Relaxed point defects in MgIn2Se4 (I-4)

Each is one defect in a periodic cell, named by the atoms that it adds and removes. Nearby atoms may have rearranged, and its site needn't be the most stable one. Unless it was free, the lattice is the bulk crystal's, which may come from another functional.

Cd in place of one In atom (CdIn15Mg8Se32, charge -1), relaxed in r2SCAN+rVV10:
56
Lattice="-11.6675 0 0 0 -11.6675 0 -5.8338 -5.8338 11.5754" pbc="T T T"
Mg -11.635 -11.646 0.024
In -8.782 -8.798 0.014
In -2.895 -8.706 0.021
Mg -0.038 -5.855 0.018
Se -4.269 -10.334 1.538
Se -7.402 -7.174 1.529
Se -1.608 -7.12 1.547
Se -10.105 -4.509 1.547
Se -7.406 -1.329 1.547
Se -1.564 -1.337 1.541
Se -10.059 -10.383 1.554
Se -4.261 -4.51 1.558
In -5.839 -8.753 2.879
Cd -11.665 -8.746 2.887
In -11.67 -2.921 2.893
In -5.836 -2.917 2.88
Se -4.258 -13.029 4.239
Se -13.298 -10.338 4.241
Se -7.422 -10.297 4.25
Se -10.044 -7.152 4.249
Se -4.262 -7.203 4.248
Se -7.422 -4.468 4.235
Se -10.101 -13.029 4.256
Se -13.244 -4.469 4.261
Mg -14.581 -14.578 5.801
Mg -8.761 -14.588 5.799
In -5.835 -11.658 5.784
In -11.723 -11.642 5.764
Mg -14.566 -8.784 5.78
Mg -8.774 -8.714 5.786
In -11.627 -5.858 5.771
In -5.85 -5.843 5.782
Se -7.177 -13.258 7.339
Se -10.321 -10.088 7.326
Se -13.016 -7.421 7.335
Se -4.495 -4.25 7.331
Se -13.01 -13.264 7.36
Se -4.492 -10.079 7.352
Se -7.176 -7.424 7.362
Se -10.326 -4.239 7.357
In -14.589 -11.676 8.68
In -8.763 -11.671 8.667
In -14.584 -5.838 8.665
In -8.75 -5.823 8.683
Se -13.005 -15.94 10.006
Se -7.174 -15.946 10.043
Se -16.167 -13.222 10.038
Se -10.343 -13.231 10.014
Se -13.01 -10.107 10.033
Se -7.172 -10.11 10.009
Se -16.178 -7.393 10.012
Se -10.335 -7.392 10.031
Mg -11.677 -17.492 11.571
Mg -11.663 -11.675 11.574
In -8.746 -8.76 11.57
In -14.603 -8.745 11.571

Cd in place of one In atom (CdIn15Mg8Se32, charge +1), loosely relaxed in r2SCAN+rVV10:
56
Lattice="-11.6675 0 0 0 -11.6675 0 -5.8338 -5.8338 11.5754" pbc="T T T"
Mg -5.843 -5.79 0.049
In -8.719 -2.922 0.037
In -2.959 -2.913 0.02
Mg -5.82 -0.039 0.061
Se -10.83 -9.609 1.271
Se -0.845 -7.882 1.298
Se -4.227 -10.36 1.592
Se -7.435 -7.147 1.565
Se -10.07 -4.522 1.587
Se -4.257 -4.506 1.602
Se -7.4 -1.334 1.605
Se -1.593 -1.325 1.566
In -5.839 -8.75 2.872
In -11.672 -2.922 2.882
In -5.826 -2.917 2.951
Cd -11.607 -8.796 3.892
Se -10.086 -13.012 4.211
Se -7.45 -10.288 4.21
Se -4.221 -7.205 4.195
Se -13.258 -4.502 4.208
Se -4.244 -13.011 4.269
Se -7.408 -4.489 4.27
Se -13.378 -10.492 4.374
Se -9.925 -7.019 4.389
Mg -8.768 -14.581 5.792
In -5.854 -11.641 5.777
Mg -2.962 -8.77 5.817
In -5.807 -5.864 5.782
In -11.664 -5.746 5.842
Mg -14.564 -2.927 5.797
In -11.671 -11.777 5.855
Mg -8.679 -8.732 5.855
Se -7.176 -13.254 7.327
Se -10.307 -10.11 7.33
Se -13.014 -7.413 7.328
Se -4.478 -4.258 7.333
Se -12.99 -13.339 7.43
Se -4.56 -10.025 7.364
Se -7.091 -7.46 7.398
Se -10.355 -4.166 7.41
In -14.519 -11.569 8.564
In -8.823 -5.913 8.568
In -8.724 -11.674 8.679
In -14.598 -5.847 8.672
Se -7.214 -16.003 9.837
Se -16.14 -13.142 9.828
Se -12.974 -10.075 10.025
Se -10.371 -7.413 10.02
Se -13.049 -15.992 10.117
Se -10.292 -13.184 10.115
Se -7.186 -10.126 10.092
Se -16.146 -7.374 10.098
In -14.574 -14.397 11.427
In -8.769 -14.758 11.457
Mg -17.341 -11.633 11.487
Mg -6.007 -5.867 11.469

Cd in place of one In atom (CdIn15Mg8Se32, charge +3), loosely relaxed in r2SCAN+rVV10:
56
Lattice="-11.6675 0 0 0 -11.6675 0 -5.8338 -5.8338 11.5754" pbc="T T T"
Mg -5.827 -5.83 0.041
In -2.901 -8.792 0.072
In -8.745 -2.912 0.056
Se -9.964 -10.343 1.481
Se -7.442 -7.183 1.522
Se -4.133 -4.484 1.488
Se -1.565 -1.296 1.533
Se -7.348 -1.221 1.483
Se -1.536 -7.128 1.6
Se -10.064 -4.558 1.572
Se -4.228 -10.381 1.673
In -11.144 -8.328 2.465
In -5.794 -2.907 2.59
In -11.697 -2.953 2.832
In -5.895 -8.767 2.883
Se -9.914 -13.14 3.969
Se -4.222 -7.232 4.154
Se -13.275 -4.505 4.209
Se -7.177 -4.377 4.204
Se -7.517 -10.281 4.265
Se -9.948 -7.11 4.336
Se -4.456 -13.102 4.586
Se -2.528 -11.636 4.696
Mg -8.709 -2.961 5.685
In -5.73 -5.857 5.78
In -11.7 -5.844 5.782
Cd -10.799 -11.875 5.92
Mg -3.171 -8.763 5.862
Mg -8.735 -8.733 5.937
Mg -14.535 -3.163 5.915
In -6.116 -11.494 6.029
Se -13.38 -12.576 6.722
Se -13.001 -7.581 7.23
Se -10.347 -4.18 7.252
Se -7.29 -13.289 7.417
Se -7.147 -7.323 7.367
Se -10.312 -10.01 7.524
Se -4.719 -9.898 7.497
Se -4.449 -4.335 7.458
In -8.743 -5.71 8.64
In -14.51 -5.989 8.681
In -8.775 -11.665 8.84
In -14.758 -11.416 8.811
Se -12.905 -15.955 9.845
Se -10.307 -7.33 9.942
Se -7.151 -15.871 10.041
Se -16.15 -13.236 9.963
Se -7.123 -10.073 10.014
Se -10.356 -13.269 10.119
Se -12.97 -10.062 10.053
Se -16.15 -7.413 10.076
In -14.447 -14.605 11.402
Mg -11.572 -17.43 11.508
Mg -5.816 -11.624 11.539
In -8.708 -8.661 11.476
Mg -5.83 -17.471 11.557

Cd in place of one In atom (CdIn15Mg8Se32, charge +2, atomic moments summing to 0.6 μB), loosely relaxed in r2SCAN+rVV10:
56
Lattice="-11.6675 0 0 0 -11.6675 0 -5.8338 -5.8338 11.5754" pbc="T T T"
Mg -0.03 -11.656 0.015
Mg -5.849 -5.82 0.017
In -8.763 -2.903 -0.001
In -2.923 -2.875 0.009
Se -10.083 -4.573 1.499
Se -7.377 -1.264 1.456
Se -4.198 -10.36 1.592
Se -10.044 -10.343 1.566
Se -7.391 -7.19 1.567
Se -1.624 -7.102 1.564
Se -4.241 -4.504 1.552
Se -1.563 -1.32 1.599
In -11.266 -8.314 2.476
In -11.658 -2.985 2.842
In -5.875 -2.906 2.752
In -5.812 -8.784 2.898
Se -9.829 -13.251 3.985
Se -7.456 -10.299 4.235
Se -13.26 -4.503 4.219
Se -7.29 -4.515 4.218
Se -4.353 -13.031 4.284
Se -4.149 -7.328 4.27
Se -10.008 -7.116 4.324
Se -13.584 -11.211 5.042
Cd -10.867 -11.611 5.557
Mg -2.957 -2.989 5.734
In -5.707 -5.874 5.775
In -11.72 -5.828 5.82
Mg -8.71 -3.019 5.772
In -5.952 -11.647 5.852
Mg -8.656 -8.722 5.867
Mg -3.036 -8.889 5.985
Se -13.296 -12.669 6.898
Se -12.989 -7.504 7.346
Se -10.352 -4.224 7.335
Se -7.228 -13.291 7.378
Se -10.296 -9.965 7.39
Se -7.117 -7.352 7.371
Se -4.441 -4.251 7.361
Se -4.753 -10.009 7.484
In -8.766 -11.625 8.686
In -14.547 -5.877 8.67
In -8.743 -5.792 8.66
In -14.812 -11.522 8.818
Se -12.933 -15.915 9.917
Se -7.161 -15.909 10.029
Se -10.359 -13.193 10.025
Se -13.028 -10.108 10.018
Se -7.191 -10.048 10.021
Se -16.17 -7.362 10.044
Se -10.311 -7.378 9.993
Se -16.191 -13.301 10.053
Mg -11.594 -17.454 11.523
In -14.469 -14.617 11.516
In -8.777 -14.589 11.547
Mg -5.884 -11.623 11.512

Cd in place of one In atom (CdIn15Mg8Se32, atomic moments summing to 0.7 μB), relaxed in r2SCAN+rVV10:
56
Lattice="-11.6675 0 0 0 -11.6675 0 -5.8338 -5.8338 11.5754" pbc="T T T"
Mg -11.637 -11.654 0.016
Mg -5.839 -11.654 0
In -8.774 -8.793 0.001
In -2.905 -8.709 0.011
Mg -5.832 -5.843 0.004
Mg -0.035 -5.847 0.011
Se -10.035 -10.401 1.546
Se -7.418 -7.171 1.543
Se -1.632 -7.101 1.543
Se -1.571 -1.328 1.55
Se -4.253 -10.335 1.553
Se -10.101 -4.518 1.556
Se -4.251 -4.516 1.563
Se -7.412 -1.325 1.553
Cd -11.664 -8.748 2.763
In -5.841 -8.754 2.875
In -11.673 -2.923 2.884
In -5.833 -2.918 2.852
Se -10.097 -13.024 4.238
Se -7.424 -10.309 4.237
Se -4.262 -7.193 4.235
Se -13.252 -4.477 4.247
Se -7.421 -4.469 4.248
Se -4.255 -13.028 4.251
Se -13.25 -10.289 4.266
Se -10.093 -7.201 4.274
Mg -14.574 -14.591 5.805
Mg -8.769 -14.574 5.799
In -11.698 -11.677 5.781
In -5.844 -11.653 5.79
Mg -2.929 -8.754 5.797
Mg -8.745 -8.743 5.8
In -5.839 -5.85 5.791
In -11.65 -5.823 5.791
Se -7.174 -13.261 7.346
Se -10.334 -10.084 7.331
Se -13.004 -7.427 7.341
Se -4.495 -4.251 7.339
Se -13.01 -13.271 7.368
Se -4.503 -10.076 7.36
Se -7.171 -7.427 7.369
Se -10.326 -4.228 7.365
In -14.592 -11.675 8.677
In -8.765 -11.671 8.666
In -14.581 -5.84 8.67
In -8.747 -5.821 8.681
Se -12.995 -15.936 10.003
Se -7.172 -15.939 10.042
Se -16.172 -13.225 10.034
Se -10.35 -13.231 10.011
Se -13.01 -10.11 10.034
Se -7.174 -10.104 10.007
Se -16.176 -7.401 10.012
Se -10.335 -7.389 10.03
In -8.747 -8.755 11.568
In -14.601 -8.749 11.573
